Relaxed surfaces of RbIn11Ta4Sc12Se36 (P-6m2)

Miller indices refer to the conventional cell with roughly a = 11.5 Å, c = 15.8 Å. A slab's termination, or an adsorbate's site, needn't be the most stable one. Unless it was free, the lattice is the bulk crystal's, which may come from another functional.

A (20-21) slab (33 In, 3 Rb, 36 Sc, 108 Se and 12 Ta atoms), relaxed in r2SCAN+rVV10 with the first 82 atoms held:
192
Lattice="11.4524 0 0 5.7262 32.6573 0 0 0 30.0744" pbc="T T F"
Se 11.452 32.407 12.367
Se 7.51 32.537 12.379
Se 15.395 32.537 12.379
Se 3.918 11.256 12.551
Se 7.535 11.256 12.551
Se 5.726 8.057 12.679
In 11.452 25.919 12.659
Sc 7.638 25.987 12.675
Sc 15.266 25.987 12.675
In 9.453 29.996 12.747
In 13.452 29.996 12.747
Se 1.847 8.035 12.779
Se 9.606 8.035 12.779
Se 11.452 11.239 12.758
Se 11.452 19.217 12.919
Se 3.875 19.256 12.883
Se 7.578 19.256 12.883
In 5.726 29.947 12.898
Sc 9.55 17.478 13.438
Sc 13.355 17.478 13.438
Ta 5.726 17.669 13.499
Se 3.918 15.747 13.983
Se 7.535 15.747 13.983
Ta 11.452 8.939 14.186
Se 11.452 15.641 14.161
Sc 3.814 9.153 14.261
Sc 7.638 9.153 14.261
In 5.726 13.16 14.338
In 9.451 13.165 14.321
In 13.454 13.165 14.321
Se 7.578 23.853 14.349
Se 15.327 23.853 14.349
Se 5.726 27.03 14.291
Se 9.505 27.225 14.255
Se 13.4 27.225 14.255
Se 3.749 2.422 14.381
Se 7.704 2.422 14.381
Se 11.452 2.448 14.355
Se 11.452 23.864 14.401
Sc 1.912 0.649 15.008
Sc 9.54 0.649 15.008
In 5.726 0.714 15.034
Se 9.505 31.383 15.581
Se 13.4 31.383 15.581
Se 9.669 10.301 15.701
Se 13.236 10.301 15.701
Se 5.726 31.521 15.723
Se 11.452 7.063 15.827
Se 5.726 10.414 15.767
Ta 5.726 24.791 15.769
Sc 9.55 24.981 15.83
Sc 13.355 24.981 15.83
Se 3.749 7.07 15.862
Se 7.704 7.07 15.862
Se 5.726 18.282 15.938
Se 9.606 18.242 16.033
Se 13.299 18.242 16.033
In 11.452 28.944 16.047
In 7.604 28.97 15.964
In 15.301 28.97 15.964
Rb 5.726 4.399 16.209
Sc 3.814 16.473 16.594
Sc 7.638 16.473 16.594
Ta 11.452 16.69 16.657
Se 5.726 14.572 17.092
Se 9.669 14.702 17.104
Se 13.236 14.702 17.104
Se 7.535 26.078 17.276
Se 15.37 26.078 17.276
In 5.726 8.085 17.384
Sc 1.912 8.152 17.4
Sc 9.54 8.152 17.4
Se 5.726 22.879 17.404
In 3.726 12.161 17.472
In 7.726 12.161 17.472
Se 9.606 22.857 17.504
Se 13.299 22.857 17.504
Se 11.452 26.062 17.483
Se 1.851 1.421 17.608
Se 5.726 1.382 17.644
Se 9.601 1.421 17.608
In 11.452 12.113 17.623
Se 11.452 4.032 7.603
Se 7.571 26.629 7.97
Se 15.333 26.636 7.97
Se 11.453 26.941 7.964
In 5.176 16.241 8.197
In 13.039 16.308 8.177
Se 3.901 4.622 8.34
Se 7.551 4.616 8.331
Sc 7.558 11.018 8.359
Se 5.589 18.969 8.626
Se 5.723 29.811 8.565
Sc 1.894 2.989 8.897
Sc 9.558 2.986 8.897
Se 13.168 19.163 8.917
In 7.975 14.865 9.022
Se 9.465 12.455 9.089
Se 3.983 1.237 9.176
Se 7.47 1.234 9.178
Ta 5.725 3.275 9.199
Se 5.525 12.024 9.339
Ta 5.728 27.325 9.34
Se 11.453 0.967 9.475
Se 11.4 9.276 9.535
Se 9.185 20.346 9.478
In 11.448 31.394 9.472
Sc 9.575 27.105 9.632
Sc 13.331 27.117 9.629
In 7.993 30.941 9.58
In 14.907 30.943 9.581
Se 3.761 8.845 9.683
Se 7.538 8.944 9.71
Se 13.31 12.666 9.744
Sc 7.58 18.567 10.318
In 11.032 18.801 10.314
Sc 3.741 18.357 10.419
Se 9.503 16.655 10.739
Ta 5.414 9.885 10.986
Sc 13.236 10.252 10.953
Se 13.548 16.284 11.021
Se 5.725 25.26 10.992
Sc 9.628 10.109 11.076
Se 5.719 16.663 11.139
Se 9.484 24.954 11.1
Se 13.429 24.963 11.094
In 11.224 13.824 11.182
In 3.675 13.969 11.167
Rb 11.484 22.285 11.225
Se 7.609 28.294 11.204
Se 15.298 28.293 11.213
Se 11.452 28.407 11.209
In 6.74 13.723 11.381
Se 1.848 3.533 11.479
Se 9.605 3.532 11.478
Se 5.727 3.625 11.597
Ta 11.455 1.881 11.82
Sc 3.786 1.654 11.852
Sc 7.666 1.654 11.85
Sc 13.388 32.35 18.13
Sc 9.517 32.357 18.152
Ta 5.715 32.488 18.155
Se 15.376 30.536 18.639
Se 11.451 30.344 18.685
Se 7.537 30.515 18.663
Se 1.696 5.937 18.939
Rb 5.588 19.85 18.873
Ta 11.59 23.924 18.894
Sc 7.691 24.023 18.853
Se 9.764 5.917 18.959
Se 3.761 9.336 19.025
Sc 15.206 24.022 19.039
Se 7.702 9.321 19.068
Se 11.46 9.351 19.146
Se 11.504 17.157 19.149
Se 7.772 17.242 19.186
In 13.463 27.668 19.294
Se 3.781 17.012 19.373
In 9.419 28.079 19.49
Se 5.698 6.003 19.597
Sc 13.312 15.183 19.622
Sc 9.572 15.346 19.596
In 5.844 15.433 19.598
In 5.674 28.239 19.652
Sc 3.485 7.129 20.319
Sc 7.936 7.054 20.291
Se 3.679 13.321 20.314
Ta 11.477 7.255 20.383
Se 11.528 21.849 20.441
Se 11.372 13.652 20.499
Se 9.604 25.101 20.482
Se 13.207 25.115 20.452
Se 5.77 25.182 20.547
Se 11.438 0.413 20.64
Se 7.566 13.765 20.599
Se 14.976 21.826 20.706
Se 3.946 0.288 20.812
Se 7.506 0.299 20.815
Se 7.833 21.608 20.854
Ta 11.489 31.09 20.974
Sc 7.637 31.229 21.148
Sc 15.249 31.197 21.134
In 9.45 10.502 21.179
In 13.192 11.416 21.225
In 5.785 11.604 21.276
In 5.657 22.8 21.399
Sc 9.796 22.956 21.686
Se 13.242 29.544 21.839
Se 9.661 29.612 21.945
Se 1.727 7.593 22.143
Se 9.641 7.709 22.12
Se 5.721 29.684 22.09
